Relaxed point defects in Pb3Bi4Te6 (R-3m)

Each is one defect in a periodic cell, named by the atoms that it adds and removes. Nearby atoms may have rearranged, and its site needn't be the most stable one. Unless it was free, the lattice is the bulk crystal's, which may come from another functional.

One interstitial H atom (Bi12HPb9Te18), relaxed in r2SCAN+rVV10 with the lattice free:
40
Lattice="0 2.633 -25.7797 0 -10.4577 25.7874 -6.7793 -14.3701 25.7912" pbc="T T T"
Bi -2.258 -3.907 -12.062
Te -4.517 -7.821 -5.84
Te -2.257 -3.908 -5.844
Pb -2.258 -6.518 -3.852
Pb -2.231 -3.895 -0.002
Te -4.516 -10.43 1.825
Te -2.258 -6.518 1.821
Pb -2.312 -9.096 3.846
Bi -4.518 -10.434 7.547
Bi -2.256 -6.521 7.543
Bi -6.777 -14.351 8.611
Te -4.2 -12.857 9.369
Te -2.574 -8.945 9.365
H -6.777 -14.343 10.432
Bi -2.237 -11.748 12.148
Bi -4.516 -10.452 13.722
Bi -6.777 -14.364 13.786
Te -6.777 -16.972 16.331
Te -4.518 -13.065 16.329
Te -2.256 -9.152 16.325
Bi -4.517 -15.669 18.009
Bi -2.257 -11.757 18.005
Te -6.777 -14.366 19.948
Pb -6.777 -16.975 21.945
Pb -4.516 -13.063 21.932
Te -6.777 -19.587 23.784
Te -4.516 -15.668 23.781
Te -2.258 -11.756 23.777
Pb -4.543 -18.265 25.789
Pb -6.777 -14.4 25.788
Te -6.777 -16.976 27.621
Pb -6.777 -19.647 29.633
Pb -4.462 -15.642 29.629
Te -6.777 -22.239 31.448
Te -4.557 -18.257 31.447
Te -2.217 -14.344 31.443
Te -6.777 -19.958 35.161
Bi -6.777 -22.236 37.935
Bi -4.537 -18.293 37.931
Bi -6.777 -22.216 43.792
